Relaxed point defects in Mg3N18Zr7Li12Hf2 (C2/m)

Each is one defect in a periodic cell, named by the atoms that it adds and removes. Nearby atoms may have rearranged, and its site needn't be the most stable one. Unless it was free, the lattice is the bulk crystal's, which may come from another functional.

One N vacancy (Hf6Li36Mg9N53Zr21), relaxed in r2SCAN:
125
Lattice="-8.4384 -4.872 0.0004 -8.4384 4.872 0.0004 -15.0022 0 -15.9935" pbc="T T T"
N -25.316 -1.624 -14.651
N -28.119 0.01 -14.65
N -16.891 0.003 -14.65
N -25.329 1.621 -14.65
N -19.681 1.615 -14.65
N -22.503 3.248 -14.654
N -22.499 -3.235 -14.65
N -22.499 -0.013 -14.65
Zr -24.373 0.008 -13.469
Zr -15.935 1.616 -13.471
Zr -18.762 3.247 -13.471
Zr -18.715 -3.314 -13.37
Zr -21.641 -1.624 -13.369
Zr -15.936 -1.624 -13.442
Zr -13.128 -0.003 -13.441
Zr -18.715 0.065 -13.367
Zr -21.566 1.627 -13.442
N -20.622 -3.238 -12.224
N -23.427 -1.623 -12.205
N -17.827 -1.623 -12.224
N -26.26 0.013 -12.205
N -20.622 -0.01 -12.224
N -15.002 0 -12.213
N -23.441 1.624 -12.213
N -17.822 1.612 -12.205
N -20.628 3.248 -12.213
Li -19.691 -1.626 -11.362
Li -14.066 -1.626 -11.35
Li -16.851 -3.242 -11.328
Li -22.511 0.026 -11.328
Li -16.847 -0.003 -11.328
Li -11.266 -0.022 -11.329
Li -19.709 1.649 -11.328
Li -14.077 1.6 -11.328
Li -16.879 3.246 -11.347
Li -20.624 -3.241 -10.075
Li -23.435 -1.622 -10.072
Li -17.825 -1.623 -10.075
Li -26.255 0.005 -10.072
Li -20.621 -0.009 -10.075
Li -14.994 -0.011 -10.066
Li -23.436 1.633 -10.066
Li -17.819 1.618 -10.072
Li -20.64 3.25 -10.066
N -16.883 -3.236 -9.204
N -19.696 -1.634 -9.202
N -14.07 -1.634 -9.2
N -22.49 0.001 -9.204
N -16.865 -0.002 -9.204
N -11.241 0 -9.204
N -19.698 1.634 -9.204
N -14.069 1.633 -9.204
N -16.883 3.238 -9.209
Hf -13.126 -3.249 -7.992
Hf -15.94 -1.624 -7.991
Hf -10.314 -1.624 -7.995
Zr -18.753 0 -7.992
Zr -13.126 0.001 -7.991
Zr -7.501 0 -7.996
Hf -15.939 1.624 -7.996
Hf -10.314 1.625 -7.993
Hf -13.126 3.248 -7.993
N -14.996 -3.239 -6.79
N -17.809 -1.634 -6.79
N -12.182 -1.634 -6.79
N -20.64 -0.001 -6.79
N -15.014 0.001 -6.79
N -9.388 -0.001 -6.792
N -17.809 1.635 -6.792
N -12.183 1.635 -6.79
N -14.996 3.238 -6.793
Li -11.252 -3.252 -5.909
Li -14.062 -1.623 -5.909
Li -8.434 -1.623 -5.911
Li -16.879 0.003 -5.909
Li -11.253 0.003 -5.909
Li -5.628 0 -5.91
Li -14.065 1.623 -5.91
Li -8.439 1.62 -5.909
Li -11.25 3.249 -5.909
Li -15.001 -3.246 -4.648
Li -17.813 -1.626 -4.648
Li -12.182 -1.626 -4.646
Li -20.633 -0.005 -4.644
Li -15.004 0 -4.648
Li -9.381 -0.006 -4.646
Li -17.816 1.632 -4.646
Li -12.191 1.631 -4.644
Li -14.995 3.246 -4.644
N -11.252 -3.25 -3.781
N -14.064 -1.624 -3.782
N -8.436 -1.624 -3.781
N -16.877 0 -3.782
N -11.252 0.001 -3.781
N -5.626 0 -3.781
N -14.064 1.623 -3.781
N -8.438 1.623 -3.782
N -11.251 3.248 -3.781
Zr -13.124 -3.246 -2.564
Zr -15.939 -1.624 -2.56
Zr -18.752 0.003 -2.566
Zr -13.124 -0.002 -2.566
Zr -7.504 -0.001 -2.566
Zr -15.942 1.625 -2.564
Zr -10.313 1.621 -2.565
Zr -10.314 -1.624 -2.541
Zr -13.127 3.248 -2.543
N -9.375 -3.25 -1.336
N -12.191 -1.624 -1.336
N -6.56 -1.624 -1.329
N -15.003 -0.002 -1.332
N -9.375 0.002 -1.336
N -3.752 -0.002 -1.329
N -12.19 1.626 -1.329
N -6.564 1.626 -1.333
N -9.373 3.248 -1.333
Mg -14.071 -1.624 -0.02
Mg -8.423 -1.624 -0.012
Mg -16.873 -0.006 -0.019
Mg -11.259 0.013 -0.012
Mg -5.656 0.053 -0.035
Mg -14.095 1.57 -0.035
Mg -8.435 1.63 -0.02
Mg -2.82 1.61 -0.012
Mg -11.19 3.248 -0.035
